Relaxed structures from a DFT study of MoH(cyclo[CCHCHCHCH])(CO)3 adsorbed on Mo(110)

They can include metastable forms and reference structures, such as a clean host or a free molecule. Learned potentials proposed many of the starting structures, and made any amorphous part.

A slab (C8H5Mo101O3), relaxed in rev-vdW-DF2 with the first 50 atoms held:
117
Lattice="13.6343 0 0 -4.5448 12.8545 0 0 0 25" pbc="T T F"
Mo 0 0 6
Mo 2.727 0 6
Mo 5.454 0 6
Mo 8.181 0 6
Mo 10.907 0 6
Mo -0.909 2.571 6
Mo 1.818 2.571 6
Mo 4.545 2.571 6
Mo 7.272 2.571 6
Mo 9.998 2.571 6
Mo -1.818 5.142 6
Mo 0.909 5.142 6
Mo 3.636 5.142 6
Mo 6.363 5.142 6
Mo 9.089 5.142 6
Mo -2.727 7.713 6
Mo 0 7.713 6
Mo 2.727 7.713 6
Mo 5.454 7.713 6
Mo 8.181 7.713 6
Mo -3.636 10.284 6
Mo -0.909 10.284 6
Mo 1.818 10.284 6
Mo 4.545 10.284 6
Mo 7.272 10.284 6
Mo 0.909 1.286 8.226
Mo 3.636 1.286 8.226
Mo 6.363 1.286 8.226
Mo 9.089 1.286 8.226
Mo 11.816 1.286 8.226
Mo 0 3.856 8.226
Mo 2.727 3.856 8.226
Mo 5.454 3.856 8.226
Mo 8.181 3.856 8.226
Mo 10.907 3.856 8.226
Mo -0.909 6.427 8.226
Mo 1.818 6.427 8.226
Mo 4.545 6.427 8.226
Mo 7.272 6.427 8.226
Mo 9.999 6.427 8.226
Mo -1.818 8.998 8.226
Mo 0.909 8.998 8.226
Mo 3.636 8.998 8.226
Mo 6.363 8.998 8.226
Mo 9.089 8.998 8.226
Mo -2.727 11.569 8.226
Mo 0 11.569 8.226
Mo 2.727 11.569 8.226
Mo 5.454 11.569 8.226
Mo 8.181 11.569 8.226
Mo 10.902 0.022 10.45
Mo 1.802 2.562 10.445
Mo 7.278 2.566 10.447
Mo 3.604 5.126 10.422
Mo 2.727 7.687 10.439
Mo 5.468 7.702 10.444
Mo -3.61 10.307 10.427
Mo 7.298 10.329 10.416
Mo 0.009 0.022 10.457
Mo 2.737 0.005 10.461
Mo 4.531 2.565 10.467
Mo 9.993 2.574 10.454
Mo 12.712 2.581 10.47
Mo 0.893 5.127 10.458
Mo 6.336 5.124 10.464
Mo 9.08 5.155 10.477
Mo 11.79 5.154 10.454
Mo 0.01 7.702 10.456
Mo 8.195 7.724 10.451
Mo 10.897 7.718 10.476
Mo -0.9 10.28 10.453
Mo 1.829 10.274 10.462
Mo 4.55 10.281 10.471
Mo 0.921 12.848 10.457
Mo 3.644 12.848 10.469
Mo 0.905 1.295 12.578
Mo 3.628 1.262 12.589
Mo 6.368 1.269 12.602
Mo 9.08 1.264 12.612
Mo 11.775 1.268 12.588
Mo 5.497 3.782 12.591
Mo 8.182 3.831 12.601
Mo -0.052 3.855 12.572
Mo 10.881 3.874 12.604
Mo 7.198 6.354 12.643
Mo -0.948 6.451 12.588
Mo -1.787 9.027 12.582
Mo 0.925 9.012 12.582
Mo 3.671 9.005 12.645
Mo 9.107 9.032 12.646
Mo 6.489 9.102 12.591
Mo -2.713 11.56 12.58
Mo 0.009 11.577 12.602
Mo 2.687 11.585 12.626
Mo 8.213 11.587 12.557
Mo 2.71 3.866 12.659
Mo 1.782 6.431 12.676
Mo 4.479 6.402 12.656
Mo 10.017 6.427 12.706
Mo 5.445 11.531 12.689
C 7.685 7.996 14.057
C 4.988 9.824 14.123
O 8.987 7.677 14.326
H 6.544 6.084 14.427
C 4.414 4.696 14.671
C 4.323 6.136 14.835
C 2.878 6.407 14.825
Mo 5.752 7.737 14.792
C 3.111 4.068 14.855
H 5.358 4.143 14.869
C 2.148 5.149 14.862
H 2.453 7.342 15.2
H 1.143 5.053 15.274
H 2.957 3.114 15.358
O 5.117 9.653 15.411
C 6.496 7.045 16.556
O 6.95 6.608 17.521

A slab (C8H5Mo101O3), relaxed in rev-vdW-DF2 with the first 50 atoms held:
117
Lattice="13.6343 0 0 -4.5448 12.8545 0 0 0 25" pbc="T T F"
Mo 0 0 6
Mo 2.727 0 6
Mo 5.454 0 6
Mo 8.181 0 6
Mo 10.907 0 6
Mo -0.909 2.571 6
Mo 1.818 2.571 6
Mo 4.545 2.571 6
Mo 7.272 2.571 6
Mo 9.998 2.571 6
Mo -1.818 5.142 6
Mo 0.909 5.142 6
Mo 3.636 5.142 6
Mo 6.363 5.142 6
Mo 9.089 5.142 6
Mo -2.727 7.713 6
Mo 0 7.713 6
Mo 2.727 7.713 6
Mo 5.454 7.713 6
Mo 8.181 7.713 6
Mo -3.636 10.284 6
Mo -0.909 10.284 6
Mo 1.818 10.284 6
Mo 4.545 10.284 6
Mo 7.272 10.284 6
Mo 0.909 1.286 8.226
Mo 3.636 1.286 8.226
Mo 6.363 1.286 8.226
Mo 9.089 1.286 8.226
Mo 11.816 1.286 8.226
Mo 0 3.856 8.226
Mo 2.727 3.856 8.226
Mo 5.454 3.856 8.226
Mo 8.181 3.856 8.226
Mo 10.907 3.856 8.226
Mo -0.909 6.427 8.226
Mo 1.818 6.427 8.226
Mo 4.545 6.427 8.226
Mo 7.272 6.427 8.226
Mo 9.999 6.427 8.226
Mo -1.818 8.998 8.226
Mo 0.909 8.998 8.226
Mo 3.636 8.998 8.226
Mo 6.363 8.998 8.226
Mo 9.089 8.998 8.226
Mo -2.727 11.569 8.226
Mo 0 11.569 8.226
Mo 2.727 11.569 8.226
Mo 5.454 11.569 8.226
Mo 8.181 11.569 8.226
Mo 7.254 2.523 10.425
Mo 9.969 2.544 10.422
Mo 4.524 2.556 10.432
Mo 6.36 5.132 10.448
Mo -2.686 7.74 10.418
Mo 0.022 7.728 10.443
Mo 8.208 7.739 10.44
Mo 7.273 10.286 10.446
Mo -0.003 0.007 10.451
Mo 2.717 0.007 10.464
Mo 10.883 0.019 10.482
Mo -0.908 2.576 10.471
Mo 1.799 2.582 10.465
Mo 3.647 5.132 10.483
Mo 9.081 5.148 10.464
Mo -1.819 5.158 10.455
Mo 0.895 5.153 10.488
Mo 2.756 7.701 10.474
Mo 5.464 7.698 10.473
Mo -3.634 10.301 10.459
Mo -0.899 10.299 10.459
Mo 1.827 10.276 10.469
Mo 4.56 10.27 10.457
Mo 0.891 12.845 10.454
Mo 3.626 12.825 10.46
Mo 10.848 3.851 12.522
Mo 0.901 1.295 12.605
Mo 3.617 1.309 12.594
Mo 6.291 1.278 12.551
Mo 11.848 1.278 12.59
Mo 8.106 3.727 12.576
Mo 2.668 3.861 12.6
Mo 1.875 6.427 12.605
Mo 7.323 6.482 12.603
Mo 10.085 6.575 12.632
Mo -1.783 9.011 12.562
Mo 0.919 8.963 12.589
Mo 3.662 8.981 12.605
Mo 6.354 9.004 12.603
Mo 9.086 9.054 12.604
Mo 2.726 11.542 12.559
Mo 5.486 11.537 12.588
Mo -2.725 11.602 12.607
Mo -0.014 11.568 12.586
Mo 8.197 11.56 12.588
Mo 0.023 3.869 12.693
Mo 5.472 3.878 12.654
Mo -0.931 6.425 12.697
Mo 4.526 6.411 12.726
Mo 9.046 1.208 12.936
H 8.855 7.149 13.959
C 6.955 5.025 14.123
C 11.19 5.26 14.114
O 5.639 5.047 14.429
O -1.126 5.135 14.395
Mo 9.076 5.062 14.514
C 9.163 2.825 14.648
C 10.33 1.911 14.695
H 11.374 2.245 14.829
C 8.034 1.952 14.944
C 9.883 0.579 15.038
H 7.011 2.301 15.102
C 8.47 0.616 15.179
H 5.985 12.59 15.28
H 3.294 12.638 15.486
C 9.146 4.953 16.555
O 9.198 4.838 17.703

A slab (C8H5Mo101O3), relaxed in rev-vdW-DF2 with the first 50 atoms held:
117
Lattice="13.6343 0 0 -4.5448 12.8545 0 0 0 25" pbc="T T F"
Mo 0 0 6
Mo 2.727 0 6
Mo 5.454 0 6
Mo 8.181 0 6
Mo 10.907 0 6
Mo -0.909 2.571 6
Mo 1.818 2.571 6
Mo 4.545 2.571 6
Mo 7.272 2.571 6
Mo 9.998 2.571 6
Mo -1.818 5.142 6
Mo 0.909 5.142 6
Mo 3.636 5.142 6
Mo 6.363 5.142 6
Mo 9.089 5.142 6
Mo -2.727 7.713 6
Mo 0 7.713 6
Mo 2.727 7.713 6
Mo 5.454 7.713 6
Mo 8.181 7.713 6
Mo -3.636 10.284 6
Mo -0.909 10.284 6
Mo 1.818 10.284 6
Mo 4.545 10.284 6
Mo 7.272 10.284 6
Mo 0.909 1.286 8.226
Mo 3.636 1.286 8.226
Mo 6.363 1.286 8.226
Mo 9.089 1.286 8.226
Mo 11.816 1.286 8.226
Mo 0 3.856 8.226
Mo 2.727 3.856 8.226
Mo 5.454 3.856 8.226
Mo 8.181 3.856 8.226
Mo 10.907 3.856 8.226
Mo -0.909 6.427 8.226
Mo 1.818 6.427 8.226
Mo 4.545 6.427 8.226
Mo 7.272 6.427 8.226
Mo 9.999 6.427 8.226
Mo -1.818 8.998 8.226
Mo 0.909 8.998 8.226
Mo 3.636 8.998 8.226
Mo 6.363 8.998 8.226
Mo 9.089 8.998 8.226
Mo -2.727 11.569 8.226
Mo 0 11.569 8.226
Mo 2.727 11.569 8.226
Mo 5.454 11.569 8.226
Mo 8.181 11.569 8.226
Mo 8.209 0.019 10.431
Mo 10.936 0.002 10.45
Mo 7.275 2.575 10.448
Mo 10 2.592 10.445
Mo 3.635 5.123 10.436
Mo 9.09 5.145 10.448
Mo -0.03 7.694 10.418
Mo 2.706 7.682 10.423
Mo 5.431 7.712 10.44
Mo 1.81 10.284 10.436
Mo 0.013 -0.001 10.457
Mo 1.821 2.563 10.466
Mo 4.555 2.563 10.458
Mo 12.722 2.574 10.464
Mo 0.901 5.129 10.458
Mo 11.809 5.144 10.463
Mo 6.347 5.154 10.475
Mo 8.165 7.717 10.47
Mo 10.891 7.727 10.464
Mo -0.899 10.273 10.46
Mo 4.555 10.294 10.47
Mo 7.274 10.281 10.471
Mo 9.993 10.286 10.466
Mo -1.798 12.84 10.469
Mo 0.923 12.847 10.47
Mo 1.809 6.407 12.549
Mo 0.934 1.319 12.577
Mo 3.649 1.279 12.6
Mo 6.336 1.312 12.603
Mo 9.062 1.305 12.583
Mo 11.814 1.322 12.554
Mo 5.449 3.843 12.593
Mo 8.182 3.848 12.602
Mo -0.004 3.865 12.592
Mo 2.746 3.858 12.591
Mo 10.901 3.872 12.597
Mo 7.332 6.382 12.57
Mo 9.996 6.432 12.598
Mo -0.894 6.45 12.581
Mo 3.559 8.923 12.557
Mo -1.791 9.014 12.588
Mo 0.924 9.017 12.649
Mo -2.654 11.568 12.56
Mo 4.566 6.444 12.716
Mo 6.369 9.018 12.687
Mo 9.054 8.984 12.708
Mo 0.028 11.586 12.668
Mo 2.76 11.6 12.66
Mo 5.463 11.582 12.691
Mo 8.26 11.613 12.716
H 4.183 12.527 13.796
C 2.046 10.134 14.091
C 4.74 8.132 14.288
C 7.575 9.464 14.643
C 6.462 10.504 14.617
O 4.923 6.944 14.752
Mo 4.358 10.033 14.762
C 8.832 10.24 14.752
C 7.107 11.797 14.861
C 8.516 11.628 15.002
H 9.769 9.815 15.131
H 6.574 12.693 15.182
H 7.444 8.592 15.295
O 2.318 10.145 15.356
H 9.205 12.359 15.421
C 5.005 9.381 16.584
O 5.439 8.935 17.553

A slab (C8H5Mo101O3), relaxed in rev-vdW-DF2 with the first 50 atoms held:
117
Lattice="13.6343 0 0 -4.5448 12.8545 0 0 0 25" pbc="T T F"
Mo 0 0 6
Mo 2.727 0 6
Mo 5.454 0 6
Mo 8.181 0 6
Mo 10.907 0 6
Mo -0.909 2.571 6
Mo 1.818 2.571 6
Mo 4.545 2.571 6
Mo 7.272 2.571 6
Mo 9.998 2.571 6
Mo -1.818 5.142 6
Mo 0.909 5.142 6
Mo 3.636 5.142 6
Mo 6.363 5.142 6
Mo 9.089 5.142 6
Mo -2.727 7.713 6
Mo 0 7.713 6
Mo 2.727 7.713 6
Mo 5.454 7.713 6
Mo 8.181 7.713 6
Mo -3.636 10.284 6
Mo -0.909 10.284 6
Mo 1.818 10.284 6
Mo 4.545 10.284 6
Mo 7.272 10.284 6
Mo 0.909 1.286 8.226
Mo 3.636 1.286 8.226
Mo 6.363 1.286 8.226
Mo 9.089 1.286 8.226
Mo 11.816 1.286 8.226
Mo 0 3.856 8.226
Mo 2.727 3.856 8.226
Mo 5.454 3.856 8.226
Mo 8.181 3.856 8.226
Mo 10.907 3.856 8.226
Mo -0.909 6.427 8.226
Mo 1.818 6.427 8.226
Mo 4.545 6.427 8.226
Mo 7.272 6.427 8.226
Mo 9.999 6.427 8.226
Mo -1.818 8.998 8.226
Mo 0.909 8.998 8.226
Mo 3.636 8.998 8.226
Mo 6.363 8.998 8.226
Mo 9.089 8.998 8.226
Mo -2.727 11.569 8.226
Mo 0 11.569 8.226
Mo 2.727 11.569 8.226
Mo 5.454 11.569 8.226
Mo 8.181 11.569 8.226
Mo 1.815 2.541 10.423
Mo 0.881 5.117 10.428
Mo 3.613 5.133 10.437
Mo 11.8 5.143 10.437
Mo 4.571 10.284 10.438
Mo 7.29 10.302 10.427
Mo 2.728 -0.001 10.457
Mo 8.175 0.002 10.455
Mo 10.903 0.008 10.46
Mo 4.542 2.572 10.471
Mo 7.273 2.575 10.455
Mo 9.996 2.577 10.457
Mo 12.714 2.566 10.459
Mo 6.342 5.135 10.453
Mo 9.071 5.164 10.467
Mo -2.711 7.7 10.475
Mo 0.005 7.715 10.467
Mo 2.75 7.718 10.466
Mo 5.467 7.707 10.455
Mo 8.174 7.723 10.469
Mo -3.628 10.275 10.465
Mo -0.902 10.279 10.464
Mo 1.837 10.279 10.476
Mo -4.544 12.853 10.464
Mo 0.908 12.853 10.456
Mo -0.032 3.851 12.547
Mo 0.942 1.312 12.582
Mo 3.635 1.297 12.611
Mo 6.372 1.287 12.591
Mo 9.101 1.301 12.609
Mo 11.815 1.294 12.594
Mo 5.497 3.824 12.596
Mo 8.184 3.844 12.588
Mo 10.9 3.87 12.59
Mo 1.741 6.367 12.568
Mo 10.001 6.431 12.594
Mo -1.839 9.04 12.594
Mo 9.081 8.996 12.605
Mo 6.394 9.062 12.628
Mo -2.724 11.576 12.601
Mo 0 11.576 12.588
Mo 2.732 11.599 12.589
Mo 5.451 11.593 12.561
Mo 8.195 11.613 12.57
Mo 2.752 3.895 12.652
Mo -0.9 6.461 12.749
Mo 4.593 6.451 12.666
Mo 0.915 9.032 12.664
Mo 3.665 9.007 12.681
Mo 7.296 6.381 12.755
C 3.14 5.346 14.132
H 2.48 9.381 14.164
C 0.65 7.237 14.377
C 5.783 6.576 14.729
Mo 2.684 7.554 14.664
C 4.919 7.807 14.669
O -0.535 7.023 14.79
C 5.864 8.922 14.845
C 7.175 6.973 14.915
C 7.21 8.427 14.907
H 5.418 5.672 15.221
H 5.568 9.905 15.211
H 8.059 9.006 15.281
O 3.16 5.531 15.384
H 7.889 6.378 15.489
C 2.048 8.315 16.475
O 1.608 8.731 17.453

A slab (C8H5Mo101O3), relaxed in rev-vdW-DF2 with the first 50 atoms held:
117
Lattice="13.6343 0 0 -4.5448 12.8545 0 0 0 25" pbc="T T F"
Mo 0 0 6
Mo 2.727 0 6
Mo 5.454 0 6
Mo 8.181 0 6
Mo 10.907 0 6
Mo -0.909 2.571 6
Mo 1.818 2.571 6
Mo 4.545 2.571 6
Mo 7.272 2.571 6
Mo 9.998 2.571 6
Mo -1.818 5.142 6
Mo 0.909 5.142 6
Mo 3.636 5.142 6
Mo 6.363 5.142 6
Mo 9.089 5.142 6
Mo -2.727 7.713 6
Mo 0 7.713 6
Mo 2.727 7.713 6
Mo 5.454 7.713 6
Mo 8.181 7.713 6
Mo -3.636 10.284 6
Mo -0.909 10.284 6
Mo 1.818 10.284 6
Mo 4.545 10.284 6
Mo 7.272 10.284 6
Mo 0.909 1.286 8.226
Mo 3.636 1.286 8.226
Mo 6.363 1.286 8.226
Mo 9.089 1.286 8.226
Mo 11.816 1.286 8.226
Mo 0 3.856 8.226
Mo 2.727 3.856 8.226
Mo 5.454 3.856 8.226
Mo 8.181 3.856 8.226
Mo 10.907 3.856 8.226
Mo -0.909 6.427 8.226
Mo 1.818 6.427 8.226
Mo 4.545 6.427 8.226
Mo 7.272 6.427 8.226
Mo 9.999 6.427 8.226
Mo -1.818 8.998 8.226
Mo 0.909 8.998 8.226
Mo 3.636 8.998 8.226
Mo 6.363 8.998 8.226
Mo 9.089 8.998 8.226
Mo -2.727 11.569 8.226
Mo 0 11.569 8.226
Mo 2.727 11.569 8.226
Mo 5.454 11.569 8.226
Mo 8.181 11.569 8.226
Mo -0.891 2.571 10.441
Mo 7.29 2.602 10.414
Mo 10.022 2.613 10.434
Mo 5.449 7.717 10.449
Mo -0.924 10.264 10.437
Mo 1.786 10.258 10.425
Mo 10.899 0.01 10.467
Mo 13.62 0.017 10.472
Mo 1.832 2.559 10.468
Mo 4.534 2.568 10.468
Mo -1.797 5.146 10.457
Mo 0.919 5.132 10.461
Mo 3.635 5.137 10.451
Mo 6.382 5.128 10.48
Mo 9.097 5.17 10.455
Mo -0.007 7.694 10.46
Mo 2.728 7.703 10.457
Mo 8.165 7.724 10.456
Mo 10.902 7.714 10.465
Mo 4.527 10.275 10.453
Mo 7.254 10.298 10.473
Mo 9.989 10.285 10.456
Mo -1.803 12.843 10.483
Mo 0.905 12.838 10.453
Mo 3.642 12.845 10.458
Mo 6.397 1.299 12.51
Mo 9.101 1.413 12.546
Mo 10.977 3.855 12.546
Mo 0.944 1.263 12.602
Mo 0.024 3.834 12.6
Mo 2.729 3.843 12.604
Mo 5.415 3.869 12.591
Mo -0.892 6.424 12.585
Mo 1.821 6.402 12.606
Mo 4.526 6.443 12.583
Mo 10.002 6.447 12.555
Mo 7.231 6.47 12.591
Mo -1.816 9.021 12.592
Mo 0.881 8.986 12.562
Mo 3.65 8.967 12.622
Mo 6.366 9.011 12.604
Mo 9.083 8.988 12.601
Mo 2.647 11.428 12.633
Mo -2.749 11.543 12.591
Mo 8.222 11.526 12.593
Mo 3.598 1.276 12.699
Mo 0.02 11.571 12.687
Mo 5.448 11.584 12.703
Mo 11.796 1.23 12.754
Mo 8.215 3.943 12.917
H 3.905 10.897 13.97
C 1.504 12.743 14.115
C 10.262 0.296 14.232
O 4.728 0.024 14.377
Mo 8.146 0.118 14.525
C 8.088 2.354 14.637
O 11.357 0.799 14.746
C 6.931 3.28 14.681
H 5.884 2.955 14.824
C 9.23 3.217 14.919
C 7.394 4.611 15.011
H 10.249 2.855 15.083
C 8.807 4.558 15.149
H 6.756 5.462 15.253
H 9.448 5.386 15.449
C 8.119 0.322 16.561
O 8.104 0.508 17.7
